Relaxed crystal structures

InAl2TiO6 (P-31m), relaxed in r2SCAN+U:
{"group": "P-31m", "cell": {"a": 4.96, "c": 5.791}, "sites": [["In", "1a", 0, 0, 0], ["Al", "2d", "1/3", "2/3", 0.5], ["Ti", "1b", 0, 0, 0.5], ["O", "6k", 0.3387, 0, 0.3279]]}

InAl2TiO6 (R-3), relaxed in r2SCAN+U:
{"group": "R-3", "cell": {"a": 4.923, "c": 34.02}, "sites": [["In", "6c", 0, 0, 0.4601], ["Al", "6c", 0, 0, 0.3411], ["Al", "6c", 0, 0, 0.0596], ["Ti", "6c", 0, 0, 0.2606], ["O", "18f", 0.3532, 0.3317, 0.0313], ["O", "18f", 0.3117, 0.0178, 0.0953]]}

InAl2TiO6 (Pna21), relaxed in r2SCAN+U:
{"group": "Pna2_1", "cell": {"a": 5.114, "b": 8.752, "c": 9.577}, "sites": [["Ti", "4a", 0.6917, 0.8392, 0], ["Al", "4a", 0.1988, 0.3508, 0.7685], ["Al", "4a", 0.8519, 0.6537, 0.7029], ["In", "4a", 0.6757, 0.4439, 0.988], ["O", "4a", 0.3492, 0.8454, 0.8862], ["O", "4a", 0.0181, 0.4902, 0.6383], ["O", "4a", 0.5351, 0.6889, 0.6404], ["O", "4a", 0.5431, 0.6699, 0.1211], ["O", "4a", 0.8827, 0.3066, 0.8512], ["O", "4a", 0.3244, 0.4989, 0.8844]]}

InAl2TiO6 (P-1), relaxed in r2SCAN+U:
{"group": "P-1", "cell": {"a": 6.532, "b": 6.188, "c": 5.875, "alpha": 89.45, "beta": 101.06, "gamma": 76.14}, "sites": [["Al", "2i", 0.1743, 0.9561, 0.79], ["Al", "2i", 0.1771, 0.4585, 0.7892], ["In", "2i", 0.6902, 0.8268, 0.6922], ["Ti", "2i", 0.6928, 0.3286, 0.6861], ["O", "2i", 0.3087, 0.9071, 0.0826], ["O", "2i", 0.3059, 0.4376, 0.0809], ["O", "2i", 0.3389, 0.9086, 0.5761], ["O", "2i", 0.3438, 0.4235, 0.5763], ["O", "2i", 0.0345, 0.2437, 0.7499], ["O", "2i", 0.0322, 0.7437, 0.7418]]}

InAl2TiO6 (Pnnm), relaxed in r2SCAN+U:
{"group": "Pnnm", "cell": {"a": 5.098, "b": 7.333, "c": 13.977}, "sites": [["In", "2a", 0, 0, 0], ["In", "2b", 0, 0, 0.5], ["Ti", "4f", 0, 0.5, 0.3885], ["Al", "8h", 1.0059, 0.2884, 0.1867], ["O", "4g", 0.3616, 0.1375, 0], ["O", "8h", 0.8135, 0.1405, 0.1165], ["O", "8h", 0.3301, 0.1898, 0.2016], ["O", "4f", 0, 0.5, 0.1343]]}

InAl2TiO6 (Pbcn), relaxed in r2SCAN+U:
{"group": "Pbcn", "cell": {"a": 11.738, "b": 6.432, "c": 5.532}, "sites": [["In", "4c", 0, 0.1276, 0.25], ["Ti", "4c", 0, 0.6188, 0.25], ["Al", "8d", 0.2496, 0.1253, 0.5846], ["O", "8d", 0.2437, 0.1247, 0.2504], ["O", "8d", 0.0887, 0.1375, 0.593], ["O", "8d", 0.0901, 0.6137, 0.5787]]}

InAl2TiO6 (R-3), relaxed in r2SCAN+U:
{"group": "R-3", "cell": {"a": 4.926, "c": 136.056}, "sites": [["In", "6c", 0, 0, 0.412], ["In", "6c", 0, 0, 0.432], ["In", "6c", 0, 0, 0.464], ["In", "6c", 0, 0, 0.484], ["Al", "6c", 0, 0, 0.3352], ["Al", "6c", 0, 0, 0.6842], ["Al", "6c", 0, 0, 0.0138], ["Al", "6c", 0, 0, 0.0333], ["Al", "6c", 0, 0, 0.3627], ["Al", "6c", 0, 0, 0.3822], ["Al", "6c", 0, 0, 0.7117], ["Al", "6c", 0, 0, 0.0619], ["Ti", "6c", 0, 0, 0.7318], ["Ti", "6c", 0, 0, 0.1147], ["Ti", "6c", 0, 0, 0.7813], ["Ti", "6c", 0, 0, 0.1667], ["O", "18f", 0.3623, 0.3334, 0.0078], ["O", "18f", 0.3042, 0, 0.0235], ["O", "18f", 0.028, 0.6647, 0.0391], ["O", "18f", 0.9775, 0.3297, 0.0548], ["O", "18f", 0.9821, 0.6879, 0.0708], ["O", "18f", 0.6945, 0.6667, 0.1065], ["O", "18f", 0.9722, 0.6667, 0.1228], ["O", "18f", 0.6945, 0.6667, 0.1585]]}

InAl2TiO6 (P1), relaxed in r2SCAN+U:
{"group": "P1", "cell": {"a": 5.043, "b": 5.079, "c": 5.306, "alpha": 61.63, "beta": 62.23, "gamma": 60.56}, "sites": [["In", "1a", 0, 0, 0], ["Al", "1a", 0.216, 0.2134, 0.3499], ["Al", "1a", 0.7178, 0.7241, 0.8348], ["Ti", "1a", 0.5112, 0.5163, 0.4696], ["O", "1a", 0.0753, 0.8446, 0.6255], ["O", "1a", 0.3539, 0.5671, 0.143], ["O", "1a", 0.4355, 0.0834, 0.6324], ["O", "1a", 0.5641, 0.9426, 0.1357], ["O", "1a", 0.829, 0.4508, 0.6273], ["O", "1a", 0.936, 0.3577, 0.1343]]}

InAl2GeO6 (R-3), relaxed in r2SCAN+U:
{"group": "R-3", "cell": {"a": 4.875, "c": 33.711}, "sites": [["In", "6c", 0, 0, 0.4597], ["Al", "6c", 0, 0, 0.3418], ["Ge", "6c", 0, 0, 0.0638], ["Al", "6c", 0, 0, 0.2635], ["O", "18f", 0.3575, 0.3319, 0.0317], ["O", "18f", 0.3245, 0.0297, 0.0948]]}

InAl2TiO6 (R32), relaxed in r2SCAN+U:
{"group": "R32", "cell": {"a": 4.934, "c": 67.794}, "sites": [["In", "6c", 0, 0, 0.3809], ["In", "6c", 0, 0, 0.421], ["Al", "6c", 0, 0, 0.019], ["Al", "6c", 0, 0, 0.7833], ["Al", "6c", 0, 0, 0.8217], ["Al", "6c", 0, 0, 0.4804], ["Ti", "6c", 0, 0, 0.6832], ["Ti", "6c", 0, 0, 0.1186], ["O", "9d", 0.6982, 0, 0], ["O", "9e", 0.6953, 0, 0.5], ["O", "18f", 0.699, 0.6653, 0.0322], ["O", "18f", 0.9672, 0.6679, 0.1031], ["O", "18f", 0.6592, 0.6323, 0.1351]]}

InAl2TiO6 (P63/m), relaxed in r2SCAN+U:
{"group": "P6_3/m", "cell": {"a": 4.935, "c": 22.597}, "sites": [["In", "4f", "1/3", "2/3", 0.1898], ["Al", "4f", "1/3", "2/3", 0.012], ["Al", "4f", "1/3", "2/3", 0.8966], ["Ti", "4e", 0, 0, 0.0969], ["O", "12i", 0.3677, 0.3411, 0.0476], ["O", "12i", 0.3318, 0.0326, 0.1437]]}

InAl2TiO6 (P-1), relaxed in r2SCAN+U:
{"group": "P-1", "cell": {"a": 6.306, "b": 7.353, "c": 10.795, "alpha": 99.79, "beta": 99.01, "gamma": 106.92}, "sites": [["In", "2i", 0.1082, 0.3095, 0.1299], ["In", "2i", 0.1174, 0.8107, 0.1241], ["Al", "2i", 0.0838, 0.6739, 0.6149], ["Al", "2i", 0.3034, 0.6709, 0.3832], ["Al", "2i", 0.4613, 0.838, 0.8926], ["Al", "2i", 0.4774, 0.3441, 0.8966], ["Ti", "2i", 0.099, 0.1805, 0.6198], ["Ti", "2i", 0.3281, 0.1796, 0.3869], ["O", "2i", 0.0101, 0.8966, 0.5848], ["O", "2i", 0.0138, 0.4023, 0.588], ["O", "2i", 0.1898, 0.7489, 0.7881], ["O", "2i", 0.1994, 0.2443, 0.7952], ["O", "2i", 0.232, 0.3994, 0.3616], ["O", "2i", 0.2355, 0.8971, 0.3573], ["O", "2i", 0.287, 0.6192, 0.1948], ["O", "2i", 0.2967, 0.1238, 0.1924], ["O", "2i", 0.3621, 0.7338, 0.5696], ["O", "2i", 0.3837, 0.2396, 0.5789], ["O", "2i", 0.4748, 0.8861, 0.0703], ["O", "2i", 0.4866, 0.39, 0.0727]]}
